Relaxed point defects in WN4Ge2 (P63/mmc)

Each is one defect in a periodic cell, named by the atoms that it adds and removes. Nearby atoms may have rearranged, and its site needn't be the most stable one. Unless it was free, the lattice is the bulk crystal's, which may come from another functional.

Ge in place of one N atom (Ge37N71W18, charge +1), loosely relaxed in r2SCAN+rVV10:
126
Lattice="8.9891 0 0 4.4946 7.7848 0 0 0 20.1341" pbc="T T T"
N 4.496 0.866 1.441
N 2.995 3.457 1.434
N 5.997 3.457 1.436
N 4.495 6.058 1.436
N 7.49 6.054 1.437
N 10.49 6.054 1.441
N 1.488 0.872 1.539
N 7.502 0.87 1.543
N 8.991 3.448 1.544
Ge 4.496 4.324 2.041
Ge 8.99 6.919 2.05
Ge 3.011 1.736 2.072
Ge 5.981 1.735 2.074
Ge 7.48 4.333 2.071
Ge 10.501 4.333 2.072
Ge 5.995 6.906 2.071
Ge 11.985 6.905 2.074
Ge 8.99 1.73 2.209
N 2.989 1.726 3.939
N 5.983 1.726 3.94
N 4.486 4.315 3.92
N 7.476 4.313 3.938
N 10.486 4.313 3.939
N 5.98 6.907 3.938
N 8.98 6.91 3.922
N 11.982 6.906 3.94
N 8.981 1.72 4.012
W 4.484 2.586 5.144
W 5.981 5.178 5.144
W 8.978 5.179 5.14
W 11.977 5.178 5.144
W 7.48 7.773 5.14
W 10.476 7.772 5.14
W 1.495 2.587 5.167
W 7.473 2.587 5.167
W 4.484 7.764 5.166
N 4.487 4.316 6.348
N 8.981 6.91 6.345
N 2.995 1.719 6.357
N 5.978 1.719 6.357
N 8.981 1.721 6.379
N 7.481 4.323 6.357
N 10.481 4.322 6.357
N 5.99 6.906 6.357
N 11.972 6.906 6.357
Ge 3 1.728 8.218
Ge 5.994 1.728 8.218
Ge 8.992 1.73 8.236
Ge 4.497 4.324 8.208
Ge 7.494 4.326 8.218
Ge 10.49 4.326 8.218
Ge 5.997 6.919 8.218
Ge 8.991 6.919 8.207
Ge 11.986 6.919 8.218
N 1.505 0.862 8.822
N 4.497 0.861 8.815
N 7.49 0.862 8.821
N 3 3.46 8.809
N 5.994 3.46 8.809
N 8.992 3.464 8.822
N 4.497 6.053 8.81
N 7.496 6.056 8.815
N 10.487 6.056 8.815
N 2.999 1.731 11.311
N 5.993 1.731 11.31
N 8.99 1.728 11.301
N 4.496 4.323 11.316
N 7.49 4.322 11.31
N 10.491 4.323 11.311
N 5.992 6.916 11.31
N 8.991 6.918 11.314
N 11.988 6.916 11.311
Ge 1.499 0.863 11.892
Ge 4.496 0.864 11.898
Ge 7.492 0.863 11.892
Ge 2.998 3.458 11.905
Ge 5.994 3.458 11.905
Ge 8.99 3.458 11.893
Ge 4.496 6.052 11.905
Ge 7.491 6.052 11.898
Ge 10.489 6.052 11.899
N 1.511 0.873 13.759
N 4.507 0.875 13.766
N 7.504 0.873 13.759
N 3.013 3.47 13.774
N 6.003 3.469 13.773
N 9.002 3.467 13.76
N 4.507 6.06 13.773
N 7.501 6.06 13.766
N 10.503 6.06 13.767
W 0.019 0.014 14.965
W 3.013 0.014 14.964
W 6.014 0.014 14.964
W 1.516 2.606 14.966
W 4.514 2.611 14.974
W 7.512 2.606 14.966
W 3.018 5.201 14.974
W 6.01 5.202 14.974
W 9.008 5.2 14.964
N 1.51 0.872 16.144
N 4.507 0.865 16.147
N 7.506 0.874 16.145
N 9.001 3.466 16.146
N 10.494 6.065 16.148
N 3.01 3.469 16.171
N 6.008 3.468 16.17
N 4.508 6.065 16.17
N 7.508 6.064 16.151
Ge 4.491 0.854 18.032
Ge 7.492 6.052 18.044
Ge 10.479 6.052 18.035
Ge 1.466 0.897 18.054
Ge 7.516 0.88 18.059
Ge 9 3.408 18.06
Ge 3.001 3.461 18.073
Ge 6.007 3.458 18.072
Ge 4.501 6.069 18.072
N 3.034 1.723 18.613
N 5.955 1.719 18.606
N 7.494 4.35 18.627
N 10.5 4.355 18.618
N 6.019 6.908 18.625
N 8.988 6.916 18.634
N 11.958 6.893 18.609
N 4.504 4.331 18.652
Ge 8.98 1.718 19.607

Ge in place of one N atom (Ge37N71W18, charge +3), loosely relaxed in r2SCAN+rVV10:
126
Lattice="8.9891 0 0 4.4946 7.7848 0 0 0 20.1341" pbc="T T T"
Ge 8.968 1.737 0.646
N 4.484 0.872 1.38
N 7.53 0.893 1.424
N 8.984 3.398 1.445
N 2.991 3.461 1.369
N 5.991 3.463 1.367
N 4.493 6.059 1.37
N 7.482 6.061 1.382
N 10.486 6.055 1.381
N 1.395 0.924 1.52
Ge 5.988 1.747 1.999
Ge 2.992 1.75 2.013
Ge 4.492 4.326 1.992
Ge 7.475 4.321 2.005
Ge 10.496 4.32 2.004
Ge 5.975 6.912 2.017
Ge 8.986 6.923 1.99
Ge 11.994 6.915 2.002
Ge 9.014 1.712 3.454
N 3.025 1.722 3.87
N 5.952 1.722 3.86
N 4.487 4.314 3.864
N 7.467 4.348 3.866
N 10.5 4.343 3.865
N 6.007 6.874 3.875
N 8.983 6.91 3.866
N 11.965 6.877 3.865
W 1.554 2.617 5.076
W 4.484 2.573 5.075
W 7.412 2.62 5.058
W 5.985 5.174 5.078
W 8.982 5.184 5.072
W 11.968 5.176 5.076
W 4.487 7.681 5.07
W 7.495 7.768 5.076
W 10.465 7.765 5.072
N 8.982 1.717 6.185
N 3.017 1.691 6.282
N 5.967 1.694 6.275
N 4.486 4.312 6.274
N 7.496 4.345 6.272
N 10.468 4.351 6.28
N 6.024 6.897 6.277
N 8.986 6.909 6.269
N 11.943 6.9 6.276
Ge 8.994 1.728 8.078
Ge 3.006 1.727 8.16
Ge 5.995 1.726 8.153
Ge 4.499 4.323 8.151
Ge 7.497 4.327 8.153
Ge 10.492 4.329 8.158
Ge 6.003 6.916 8.156
Ge 8.995 6.919 8.161
Ge 11.986 6.917 8.154
N 1.491 0.87 8.723
N 7.507 0.87 8.723
N 8.994 3.445 8.722
N 3 3.459 8.749
N 5.999 3.459 8.742
N 4.5 6.055 8.742
N 4.502 0.861 8.767
N 7.5 6.054 8.765
N 10.49 6.056 8.769
N 2.998 1.729 11.404
N 5.99 1.73 11.403
N 8.989 1.731 11.409
N 4.494 4.325 11.397
N 7.49 4.328 11.405
N 10.487 4.328 11.404
N 5.994 6.919 11.404
N 8.988 6.92 11.414
N 11.983 6.919 11.404
Ge 1.499 0.865 11.998
Ge 4.494 0.865 12.008
Ge 7.489 0.865 11.997
Ge 2.997 3.461 11.997
Ge 5.991 3.461 11.997
Ge 8.988 3.462 11.998
Ge 4.494 6.054 11.997
Ge 7.491 6.056 12.009
Ge 10.486 6.056 12.009
N 1.514 0.872 13.877
N 4.503 0.87 13.892
N 7.494 0.872 13.877
N 3.009 3.472 13.878
N 5.999 3.472 13.878
N 8.998 3.478 13.878
N 4.503 6.061 13.878
N 7.503 6.067 13.892
N 10.492 6.067 13.892
W 0.013 0.009 15.072
W 3.011 0.012 15.098
W 6.002 0.012 15.098
W 1.514 2.611 15.073
W 4.507 2.607 15.091
W 7.499 2.611 15.072
W 3.007 5.204 15.092
W 6.005 5.204 15.091
W 9.001 5.207 15.099
N 1.479 0.891 16.29
N 4.502 0.881 16.32
N 7.527 0.891 16.288
N 8.997 3.44 16.291
N 3.001 3.467 16.3
N 6.006 3.468 16.299
N 4.504 6.071 16.3
N 7.493 6.063 16.321
N 10.501 6.063 16.32
Ge 1.548 0.836 18.113
Ge 7.435 0.836 18.11
Ge 8.986 3.524 18.115
Ge 4.492 0.865 18.193
Ge 2.999 3.464 18.161
Ge 5.985 3.465 18.16
Ge 4.493 6.051 18.161
Ge 7.489 6.058 18.194
Ge 10.484 6.057 18.192
N 2.98 1.734 18.801
N 6.003 1.735 18.795
N 4.492 4.326 18.785
N 7.491 4.314 18.802
N 10.482 4.314 18.799
N 5.981 6.933 18.806
N 8.987 6.921 18.808
N 11.993 6.931 18.797
N 8.987 1.732 18.857

Ge in place of one N atom (Ge37N71W18, charge -1), loosely relaxed in r2SCAN+rVV10:
126
Lattice="8.9891 0 0 4.4946 7.7848 0 0 0 20.1341" pbc="T T T"
N 4.497 0.869 1.458
N 2.996 3.461 1.46
N 5.998 3.46 1.461
N 4.496 6.061 1.461
N 7.49 6.056 1.452
N 10.491 6.057 1.456
N 1.512 0.862 1.567
N 7.483 0.862 1.566
N 8.992 3.476 1.57
Ge 3.015 1.737 2.085
Ge 5.98 1.737 2.086
Ge 8.992 1.734 2.149
Ge 4.497 4.327 2.054
Ge 7.481 4.339 2.084
Ge 10.502 4.339 2.085
Ge 5.999 6.907 2.083
Ge 8.991 6.922 2.053
Ge 11.983 6.907 2.086
N 4.487 4.32 3.933
N 7.473 4.323 3.95
N 5.983 6.904 3.949
N 8.981 6.914 3.928
N 2.997 1.732 3.951
N 5.977 1.732 3.951
N 8.982 1.724 3.984
N 10.491 4.322 3.951
N 11.98 6.904 3.951
W 4.485 2.591 5.159
W 7.477 2.59 5.166
W 10.482 2.59 5.166
W 5.981 5.182 5.159
W 8.98 5.184 5.152
W 11.979 5.181 5.16
W 7.482 7.777 5.151
W 10.476 7.776 5.152
W 13.474 7.773 5.166
N 2.992 1.723 6.368
N 5.983 1.723 6.368
N 8.982 1.725 6.377
N 4.487 4.319 6.367
N 7.484 4.323 6.368
N 10.48 4.323 6.368
N 5.988 6.913 6.368
N 8.981 6.914 6.358
N 11.975 6.913 6.368
Ge 2.999 1.732 8.229
Ge 5.995 1.732 8.229
Ge 8.991 1.733 8.238
Ge 4.497 4.327 8.228
Ge 7.494 4.328 8.23
Ge 10.489 4.328 8.23
Ge 5.996 6.923 8.229
Ge 8.991 6.923 8.22
Ge 11.987 6.923 8.229
N 1.502 0.867 8.817
N 4.497 0.865 8.812
N 7.492 0.867 8.817
N 2.999 3.463 8.811
N 5.995 3.462 8.811
N 8.991 3.464 8.817
N 4.497 6.057 8.811
N 7.495 6.059 8.812
N 10.487 6.059 8.812
N 2.991 1.729 11.298
N 5.989 1.729 11.298
N 8.985 1.726 11.292
N 4.491 4.322 11.304
N 7.485 4.32 11.298
N 10.485 4.319 11.298
N 5.987 6.916 11.298
N 8.985 6.916 11.299
N 11.983 6.916 11.298
Ge 1.493 0.862 11.913
Ge 4.49 0.862 11.911
Ge 7.487 0.862 11.913
Ge 2.992 3.457 11.921
Ge 5.989 3.457 11.921
Ge 8.985 3.455 11.913
Ge 4.49 6.051 11.921
Ge 7.486 6.05 11.911
Ge 10.484 6.05 11.911
N 1.503 0.872 13.761
N 4.501 0.876 13.758
N 7.5 0.872 13.761
N 3.006 3.467 13.77
N 5.998 3.467 13.771
N 8.996 3.463 13.761
N 4.502 6.059 13.771
N 7.494 6.058 13.758
N 10.498 6.058 13.758
W 0.01 0.008 14.978
W 3.006 0.007 14.965
W 6.001 0.007 14.965
W 1.508 2.603 14.977
W 4.503 2.604 14.982
W 7.501 2.603 14.978
W 3.007 5.197 14.982
W 6.002 5.198 14.982
W 8.998 5.198 14.965
N 1.515 0.868 16.176
N 4.502 0.861 16.169
N 7.49 0.867 16.174
N 3.005 3.467 16.195
N 6.002 3.467 16.195
N 8.998 3.475 16.176
N 4.503 6.062 16.195
N 7.508 6.066 16.171
N 10.485 6.065 16.17
Ge 4.49 0.855 18.034
Ge 7.491 6.053 18.04
Ge 10.478 6.052 18.035
Ge 1.481 0.88 18.06
Ge 7.499 0.87 18.059
Ge 8.993 3.432 18.06
Ge 2.997 3.46 18.077
Ge 6.001 3.457 18.077
Ge 4.497 6.064 18.077
N 3.036 1.723 18.646
N 5.948 1.72 18.64
N 10.5 4.359 18.649
N 11.955 6.886 18.642
N 4.499 4.328 18.682
N 7.484 4.357 18.656
N 6.019 6.896 18.656
N 8.986 6.916 18.661
Ge 8.981 1.722 19.555

Ge in place of one N atom (Ge37N71W18, charge -3), loosely relaxed in r2SCAN+rVV10:
126
Lattice="8.9891 0 0 4.4946 7.7848 0 0 0 20.1341" pbc="T T T"
N 7.287 0.748 1.214
N 1.623 0.768 1.204
Ge 8.943 1.699 1.162
N 8.966 3.61 1.204
N 4.46 0.856 1.431
N 2.97 3.443 1.437
N 5.972 3.438 1.435
N 4.466 6.049 1.435
N 7.452 6.03 1.423
N 10.463 6.027 1.429
Ge 2.954 1.7 2.029
Ge 5.969 1.695 2.036
Ge 4.472 4.312 2.043
Ge 7.487 4.3 2.027
Ge 10.44 4.3 2.028
Ge 5.972 6.928 2.028
Ge 8.959 6.901 1.997
Ge 11.943 6.917 2.036
Ge 8.952 1.703 3.5
N 2.988 1.711 3.902
N 5.935 1.71 3.906
N 4.463 4.304 3.909
N 7.449 4.329 3.902
N 10.468 4.323 3.901
N 5.979 6.876 3.902
N 8.958 6.898 3.883
N 11.941 6.874 3.906
W 1.518 2.602 5.144
W 4.459 2.565 5.12
W 7.4 2.606 5.144
W 5.967 5.17 5.118
W 8.96 5.18 5.111
W 11.944 5.168 5.12
W 4.462 7.692 5.143
W 7.472 7.759 5.111
W 10.441 7.755 5.111
N 2.997 1.682 6.345
N 5.93 1.681 6.342
N 8.959 1.709 6.311
N 4.464 4.304 6.329
N 10.446 4.345 6.345
N 7.477 4.35 6.341
N 6.011 6.889 6.34
N 8.961 6.901 6.331
N 11.913 6.885 6.342
Ge 2.987 1.717 8.187
Ge 5.975 1.718 8.185
Ge 8.975 1.723 8.154
Ge 4.48 4.318 8.174
Ge 7.48 4.325 8.185
Ge 10.47 4.324 8.187
Ge 5.987 6.912 8.184
Ge 8.976 6.914 8.186
Ge 11.965 6.912 8.184
N 1.482 0.859 8.8
N 4.482 0.854 8.826
N 7.479 0.859 8.797
N 8.975 3.45 8.801
N 2.983 3.453 8.797
N 5.979 3.454 8.792
N 4.481 6.048 8.79
N 7.482 6.051 8.825
N 10.47 6.051 8.826
N 8.979 1.726 11.344
N 7.48 4.323 11.347
N 5.984 6.915 11.347
N 2.992 1.73 11.354
N 5.988 1.73 11.357
N 4.489 4.324 11.358
N 10.484 4.324 11.353
N 8.985 6.92 11.363
N 11.981 6.919 11.356
Ge 1.489 0.863 11.947
Ge 8.981 3.457 11.945
Ge 4.489 0.865 11.962
Ge 7.485 0.864 11.965
Ge 2.99 3.459 11.964
Ge 5.987 3.459 11.965
Ge 4.488 6.054 11.965
Ge 7.483 6.053 11.951
Ge 10.483 6.054 11.961
N 1.506 0.873 13.799
N 4.51 0.884 13.815
N 7.502 0.876 13.821
N 3.009 3.473 13.818
N 6.002 3.47 13.818
N 8.995 3.472 13.796
N 4.503 6.067 13.818
N 7.5 6.067 13.803
N 10.506 6.069 13.814
W 0.018 0.019 15.033
W 3.007 0.012 15.014
W 6.008 0.015 15.033
W 1.505 2.606 15.018
W 4.507 2.608 15.033
W 7.511 2.611 15.032
W 3.008 5.204 15.032
W 6.009 5.206 15.029
W 8.999 5.204 15.011
N 1.526 0.867 16.213
N 4.502 0.872 16.243
N 3.004 3.471 16.242
N 6.005 3.473 16.24
N 9 3.497 16.208
N 4.507 6.067 16.24
N 7.508 6.07 16.235
N 10.491 6.066 16.242
N 7.513 0.883 16.259
Ge 4.484 0.868 18.12
Ge 1.376 1.002 18.134
Ge 9.04 3.283 18.129
Ge 2.999 3.466 18.119
Ge 6.02 3.468 18.114
Ge 10.482 6.047 18.119
Ge 4.51 6.08 18.114
Ge 7.49 6.056 18.114
Ge 7.573 0.918 18.186
N 2.995 1.738 18.711
N 5.991 1.735 18.692
N 4.512 4.339 18.704
N 7.542 4.306 18.667
N 10.487 4.322 18.711
N 8.989 6.923 18.717
N 11.984 6.923 18.69
N 6 6.977 18.665
N 8.93 1.687 19.375

Ge in place of one N atom (Ge37N71W18, charge +2, atomic moments summing to 0.9 μB), loosely relaxed in r2SCAN+rVV10:
126
Lattice="8.9891 0 0 4.4946 7.7848 0 0 0 20.1341" pbc="T T T"
Ge 8.964 1.738 0.659
N 4.482 0.873 1.371
N 7.506 0.88 1.37
N 8.983 3.417 1.406
N 2.991 3.462 1.362
N 5.991 3.464 1.359
N 4.493 6.06 1.363
N 7.481 6.062 1.37
N 10.486 6.055 1.372
N 1.405 0.919 1.489
Ge 5.989 1.745 1.99
Ge 2.991 1.751 2.009
Ge 4.492 4.327 1.987
Ge 7.476 4.323 1.997
Ge 10.494 4.32 1.998
Ge 5.975 6.914 2.012
Ge 8.986 6.924 1.984
Ge 11.993 6.919 1.994
Ge 9.016 1.71 3.458
N 5.954 1.72 3.849
N 3.027 1.721 3.863
N 4.489 4.314 3.855
N 10.5 4.344 3.857
N 7.47 4.35 3.855
N 6.01 6.875 3.866
N 8.984 6.911 3.854
N 11.964 6.88 3.855
W 1.565 2.623 5.082
W 4.488 2.572 5.068
W 7.412 2.625 5.058
W 5.989 5.175 5.072
W 8.984 5.188 5.065
W 11.97 5.179 5.068
W 4.491 7.677 5.073
W 7.499 7.767 5.07
W 10.467 7.766 5.063
N 8.986 1.718 6.203
N 3.025 1.69 6.285
N 5.966 1.693 6.275
N 4.489 4.313 6.272
N 7.498 4.349 6.274
N 10.472 4.358 6.282
N 6.03 6.895 6.28
N 8.989 6.91 6.272
N 11.941 6.898 6.277
Ge 5.998 1.726 8.147
Ge 8.995 1.729 8.083
Ge 4.5 4.324 8.145
Ge 7.5 4.328 8.148
Ge 11.986 6.919 8.149
Ge 3.007 1.726 8.156
Ge 10.492 4.329 8.154
Ge 6.004 6.918 8.153
Ge 8.997 6.919 8.157
N 1.495 0.869 8.729
N 7.506 0.869 8.728
N 8.995 3.448 8.728
N 3.002 3.459 8.746
N 6 3.459 8.739
N 4.5 6.055 8.74
N 4.504 0.862 8.766
N 7.501 6.054 8.764
N 10.492 6.056 8.769
N 2.998 1.73 11.411
N 5.99 1.73 11.411
N 8.988 1.73 11.415
N 4.494 4.325 11.403
N 7.49 4.327 11.411
N 10.487 4.327 11.411
N 5.994 6.919 11.411
N 8.988 6.92 11.42
N 11.983 6.919 11.411
Ge 1.498 0.865 12.004
Ge 4.494 0.865 12.014
Ge 7.489 0.865 12.003
Ge 2.997 3.461 12.003
Ge 5.991 3.461 12.004
Ge 8.988 3.461 12.004
Ge 4.494 6.054 12.004
Ge 7.49 6.055 12.014
Ge 10.486 6.055 12.014
N 1.512 0.871 13.879
N 4.502 0.869 13.893
N 7.493 0.871 13.879
N 3.007 3.471 13.88
N 5.997 3.471 13.88
N 8.997 3.477 13.88
N 4.502 6.061 13.88
N 7.503 6.067 13.893
N 10.491 6.067 13.893
W 0.01 0.007 15.079
W 3.009 0.011 15.106
W 6.001 0.011 15.106
W 1.512 2.609 15.08
W 4.505 2.606 15.097
W 7.497 2.609 15.079
W 3.006 5.202 15.097
W 6.003 5.202 15.097
W 8.999 5.204 15.106
N 1.477 0.89 16.298
N 4.501 0.88 16.326
N 7.527 0.891 16.298
N 8.996 3.438 16.299
N 3 3.467 16.307
N 6.004 3.468 16.306
N 4.503 6.069 16.307
N 7.492 6.062 16.327
N 10.499 6.062 16.325
Ge 1.544 0.835 18.119
Ge 7.435 0.835 18.118
Ge 8.984 3.521 18.121
Ge 4.49 0.864 18.194
Ge 2.997 3.463 18.164
Ge 5.984 3.464 18.162
Ge 4.492 6.049 18.164
Ge 7.489 6.057 18.196
Ge 10.482 6.056 18.194
N 2.98 1.733 18.803
N 5.999 1.735 18.796
N 4.491 4.325 18.789
N 7.489 4.315 18.804
N 10.481 4.315 18.8
N 5.98 6.93 18.809
N 8.986 6.921 18.811
N 11.991 6.928 18.798
N 8.986 1.732 18.868

Ge in place of one W atom (Ge37N72W17, charge -2), loosely relaxed in r2SCAN+rVV10:
126
Lattice="8.9891 0 0 4.4946 7.7848 0 0 0 20.1341" pbc="T T T"
N 1.493 0.864 1.335
N 4.495 0.87 1.319
N 7.496 0.866 1.336
N 2.999 3.46 1.32
N 5.995 3.463 1.323
N 8.988 3.451 1.323
N 4.496 6.061 1.336
N 7.48 6.06 1.319
N 10.505 6.065 1.309
Ge 8.992 6.918 1.946
Ge 2.995 1.731 1.969
Ge 5.995 1.732 1.969
Ge 8.99 1.728 2.011
Ge 4.496 4.327 1.969
Ge 7.493 4.328 1.967
Ge 10.487 4.331 1.95
Ge 5.99 6.924 2.01
Ge 11.992 6.925 2.009
N 2.989 1.727 3.816
N 5.979 1.735 3.816
N 4.491 4.307 3.816
N 7.484 4.322 3.818
N 10.476 4.331 3.798
N 8.988 6.904 3.792
N 8.98 1.709 3.858
N 5.971 6.92 3.856
N 11.988 6.92 3.854
W 4.481 2.585 5.032
W 7.464 2.608 5.031
W 10.494 2.62 5.031
W 2.974 5.148 5.031
W 5.989 5.157 5.03
W 8.981 5.184 5.031
W 7.52 7.776 5.031
W 10.438 7.783 5.031
Ge 13.475 7.78 5.033
N 2.989 1.726 6.247
N 5.979 1.735 6.246
N 8.98 1.709 6.206
N 4.491 4.308 6.246
N 7.483 4.322 6.244
N 5.971 6.921 6.205
N 11.989 6.921 6.209
N 10.476 4.331 6.265
N 8.988 6.904 6.27
Ge 2.995 1.731 8.094
Ge 5.995 1.732 8.094
Ge 8.99 1.728 8.053
Ge 4.496 4.328 8.094
Ge 7.492 4.328 8.096
Ge 10.487 4.331 8.113
Ge 5.989 6.924 8.051
Ge 8.992 6.919 8.117
Ge 11.992 6.925 8.054
N 1.494 0.864 8.727
N 4.495 0.87 8.744
N 7.496 0.866 8.727
N 2.999 3.461 8.743
N 5.995 3.463 8.74
N 8.987 3.451 8.74
N 4.497 6.061 8.727
N 7.479 6.061 8.742
N 10.505 6.065 8.754
N 2.995 1.729 11.425
N 5.991 1.729 11.425
N 8.988 1.729 11.426
N 4.493 4.324 11.425
N 7.49 4.324 11.426
N 10.485 4.324 11.424
N 5.991 6.919 11.427
N 8.988 6.918 11.424
N 11.984 6.919 11.427
Ge 1.496 0.864 12.01
Ge 4.493 0.864 12.011
Ge 7.49 0.864 12.01
Ge 2.995 3.459 12.011
Ge 5.991 3.459 12.011
Ge 8.988 3.458 12.011
Ge 4.493 6.054 12.01
Ge 7.489 6.054 12.011
Ge 10.486 6.054 12.01
N 1.506 0.872 13.885
N 4.502 0.871 13.885
N 7.498 0.872 13.885
N 3.003 3.467 13.884
N 6 3.467 13.885
N 8.997 3.467 13.885
N 4.502 6.061 13.885
N 7.499 6.061 13.885
N 10.494 6.061 13.884
W 0.01 0.009 15.099
W 3.006 0.008 15.099
W 6.002 0.008 15.099
W 1.508 2.603 15.099
W 4.504 2.604 15.099
W 7.501 2.603 15.099
W 3.006 5.199 15.099
W 6.002 5.199 15.099
W 8.999 5.198 15.099
N 1.506 0.872 16.313
N 4.502 0.872 16.313
N 7.498 0.872 16.313
N 3.004 3.467 16.313
N 6 3.467 16.313
N 8.997 3.467 16.313
N 4.502 6.061 16.313
N 7.499 6.061 16.314
N 10.495 6.061 16.314
Ge 1.497 0.864 18.188
Ge 4.494 0.864 18.187
Ge 7.49 0.864 18.188
Ge 2.995 3.459 18.187
Ge 5.992 3.459 18.187
Ge 8.988 3.459 18.187
Ge 4.494 6.055 18.188
Ge 7.49 6.054 18.187
Ge 10.487 6.055 18.188
N 2.995 1.729 18.772
N 5.992 1.729 18.772
N 8.988 1.729 18.771
N 4.494 4.324 18.773
N 7.49 4.324 18.772
N 10.486 4.324 18.774
N 5.992 6.919 18.772
N 8.988 6.919 18.774
N 11.985 6.919 18.771

Ge in place of one W atom (Ge37N72W17, charge -1, atomic moments summing to 0.9 μB), loosely relaxed in r2SCAN+rVV10:
126
Lattice="8.9891 0 0 4.4946 7.7848 0 0 0 20.1341" pbc="T T T"
N 1.494 0.864 1.348
N 4.496 0.869 1.332
N 7.495 0.865 1.345
N 3 3.462 1.334
N 5.993 3.462 1.338
N 8.99 3.451 1.333
N 4.496 6.061 1.344
N 7.482 6.062 1.331
N 10.5 6.063 1.329
Ge 10.488 4.328 1.947
Ge 8.991 6.92 1.945
Ge 2.996 1.731 1.96
Ge 5.996 1.731 1.962
Ge 8.989 1.728 1.999
Ge 4.496 4.33 1.964
Ge 7.494 4.328 1.951
Ge 5.99 6.923 1.999
Ge 11.991 6.924 1.998
N 2.994 1.728 3.815
N 5.984 1.725 3.82
N 4.487 4.322 3.823
N 7.493 4.324 3.81
N 10.472 4.322 3.805
N 8.98 6.907 3.803
N 8.973 1.716 3.856
N 5.975 6.909 3.854
N 11.982 6.915 3.853
W 1.508 2.608 5.031
W 4.484 2.588 5.031
W 7.462 2.62 5.031
W 11.95 5.149 5.031
W 6.009 5.15 5.031
W 8.98 5.184 5.031
W 7.51 7.783 5.031
W 10.437 7.776 5.031
Ge 13.48 7.783 5.032
N 2.994 1.728 6.248
N 5.984 1.725 6.242
N 8.973 1.717 6.207
N 4.487 4.322 6.239
N 5.975 6.91 6.207
N 11.982 6.916 6.21
N 7.493 4.324 6.253
N 10.472 4.322 6.258
N 8.98 6.907 6.26
Ge 2.996 1.732 8.102
Ge 5.996 1.732 8.1
Ge 8.989 1.728 8.064
Ge 4.496 4.331 8.099
Ge 7.494 4.329 8.112
Ge 10.487 4.329 8.116
Ge 5.99 6.923 8.063
Ge 8.991 6.921 8.118
Ge 11.991 6.925 8.064
N 1.494 0.864 8.715
N 4.496 0.87 8.73
N 7.495 0.865 8.718
N 3 3.462 8.728
N 5.993 3.462 8.725
N 8.99 3.452 8.73
N 4.495 6.062 8.718
N 7.482 6.062 8.731
N 10.5 6.064 8.734
N 2.995 1.729 11.417
N 5.992 1.729 11.417
N 8.988 1.729 11.418
N 4.493 4.324 11.417
N 7.49 4.324 11.417
N 10.486 4.324 11.416
N 5.992 6.919 11.418
N 8.988 6.919 11.415
N 11.984 6.919 11.418
Ge 1.497 0.864 12.013
Ge 4.493 0.864 12.014
Ge 7.49 0.864 12.013
Ge 2.995 3.459 12.014
Ge 5.992 3.459 12.014
Ge 8.988 3.459 12.014
Ge 4.494 6.055 12.013
Ge 7.489 6.054 12.014
Ge 10.487 6.054 12.014
N 1.506 0.872 13.884
N 4.502 0.872 13.884
N 7.498 0.872 13.884
N 3.004 3.467 13.884
N 6.001 3.467 13.884
N 8.997 3.467 13.884
N 4.502 6.062 13.884
N 7.499 6.062 13.884
N 10.495 6.062 13.884
W 0.01 0.009 15.099
W 3.006 0.009 15.099
W 6.003 0.009 15.099
W 1.508 2.604 15.099
W 4.504 2.604 15.099
W 7.501 2.603 15.099
W 3.006 5.199 15.099
W 6.002 5.199 15.099
W 8.999 5.199 15.099
N 1.506 0.872 16.314
N 4.502 0.872 16.314
N 7.498 0.872 16.314
N 3.004 3.467 16.314
N 6.001 3.467 16.313
N 8.997 3.467 16.314
N 4.502 6.062 16.314
N 7.499 6.062 16.314
N 10.495 6.062 16.314
Ge 1.497 0.864 18.185
Ge 4.493 0.864 18.184
Ge 7.49 0.864 18.185
Ge 2.995 3.459 18.184
Ge 5.992 3.459 18.184
Ge 8.988 3.459 18.184
Ge 4.494 6.055 18.185
Ge 7.489 6.054 18.184
Ge 10.487 6.054 18.184
N 2.995 1.729 18.781
N 5.992 1.729 18.781
N 8.988 1.729 18.78
N 4.493 4.324 18.781
N 7.49 4.324 18.781
N 10.486 4.324 18.782
N 5.992 6.919 18.78
N 8.988 6.919 18.782
N 11.984 6.919 18.78
